Relaxed structures: Fm-3m KF(100) on Pnma GeSe(001)

3 cells of KF(100) on 1 of GeSe(001), with [011] along [010]; the film is strained by +1.5% and −2.6% in the plane and +0.4% along its normal. The learned potential PET-MAD placed the film on the substrate, for up to three pairs of terminations. DFT then relaxed up to 6 Å on each side of the interface, with the rest of the substrate held and the rest of the film rigid, and the same atoms of each slab alone.

The interface (21 F, 20 Ge, 21 K and 20 Se atoms), relaxed in r2SCAN+rVV10:
82
Lattice="3.7854 0 0 0 10.9043 0 0 0 56" pbc="T T F"
Ge 2.84 0.512 7.22
Se 2.836 9.196 8.5
Se 0.948 1.534 8.58
Ge 0.944 4.102 9.045
Ge 0.943 9.579 10.18
Se 2.836 3.809 10.714
Se 0.947 7.088 10.795
Ge 2.839 1.29 11.366
Ge 2.841 6.818 12.49
Se 0.946 1.612 13.052
Se 2.839 9.292 13.155
Ge 0.946 4.108 13.635
Ge 0.946 9.56 14.857
Se 2.839 3.84 15.337
Se 0.946 7.064 15.441
Ge 2.839 1.344 15.92
Ge 2.839 6.796 17.143
Se 0.946 1.612 17.623
Se 2.839 9.292 17.726
Ge 0.946 4.108 18.206
Ge 0.946 9.56 19.429
Se 2.839 3.84 19.909
Se 0.946 7.064 20.012
Ge 2.839 1.344 20.491
Ge 2.839 6.796 21.714
Se 0.946 1.612 22.194
Se 2.839 9.292 22.297
Ge 0.946 4.108 22.777
Ge 0.946 9.56 24
Se 2.839 3.84 24.48
Se 0.944 7.076 24.583
Ge 2.838 1.349 25.12
Ge 2.836 6.739 26.273
Se 0.946 1.592 26.835
Se 2.837 9.289 26.919
Ge 0.945 4.069 27.403
Ge 0.944 9.485 28.619
Se 0.945 6.926 28.896
Se 2.838 3.686 29.11
Ge 2.837 5.943 30.311
K 0.938 2.586 32.754
K 0.937 9.879 32.781
F 2.829 0.77 32.858
F 2.831 4.429 32.917
F 2.831 8.049 32.899
K 0.94 6.264 33.071
K 2.828 0.788 35.483
F 0.936 2.604 35.473
K 2.828 4.391 35.546
K 2.829 8.088 35.547
F 0.936 9.871 35.479
F 0.936 6.243 35.585
F 2.83 0.78 38.172
K 0.938 2.598 38.172
F 2.83 4.415 38.172
K 0.938 6.232 38.172
F 2.83 8.05 38.172
K 0.938 9.867 38.172
K 2.83 0.78 40.822
F 0.938 2.598 40.822
K 2.83 4.415 40.822
F 0.938 6.232 40.822
K 2.83 8.05 40.822
F 0.938 9.867 40.822
F 2.83 0.78 43.471
K 0.938 2.598 43.471
F 2.83 4.415 43.471
K 0.938 6.232 43.471
F 2.83 8.05 43.471
K 0.938 9.867 43.471
K 2.839 0.788 46.121
F 0.941 2.603 46.133
K 2.839 4.423 46.121
F 0.941 6.238 46.133
K 2.839 8.058 46.121
F 0.941 9.873 46.133
F 2.83 0.779 48.75
K 0.938 2.598 48.774
F 2.83 4.414 48.75
K 0.938 6.232 48.774
F 2.83 8.049 48.75
K 0.938 9.867 48.774

The strained slab of Fm-3m KF(100) alone (21 F and 21 K atoms), relaxed in r2SCAN+rVV10:
42
Lattice="3.7854 0 0 0 10.9043 0 0 0 30.24" pbc="T T F"
F 2.831 0.778 7.186
K 0.938 2.595 7.168
F 2.831 4.412 7.186
K 0.938 6.23 7.168
F 2.831 8.047 7.186
K 0.938 9.864 7.168
K 2.831 0.778 9.822
F 0.938 2.595 9.815
K 2.831 4.412 9.822
F 0.938 6.23 9.815
K 2.831 8.047 9.822
F 0.938 9.865 9.815
F 2.831 0.777 12.471
K 0.938 2.595 12.471
F 2.831 4.412 12.471
K 0.938 6.229 12.471
F 2.831 8.047 12.471
K 0.938 9.864 12.471
K 2.831 0.777 15.12
F 0.938 2.595 15.12
K 2.831 4.412 15.12
F 0.938 6.229 15.12
K 2.831 8.047 15.12
F 0.938 9.864 15.12
F 2.831 0.777 17.769
K 0.938 2.595 17.769
F 2.831 4.412 17.769
K 0.938 6.229 17.769
F 2.831 8.047 17.769
K 0.938 9.864 17.769
K 2.84 0.785 20.42
F 0.942 2.6 20.431
K 2.84 4.42 20.42
F 0.942 6.235 20.431
K 2.84 8.055 20.42
F 0.942 9.87 20.431
F 2.831 0.776 23.049
F 2.831 4.411 23.049
F 2.831 8.046 23.049
K 0.939 2.595 23.072
K 0.939 6.229 23.072
K 0.939 9.864 23.072
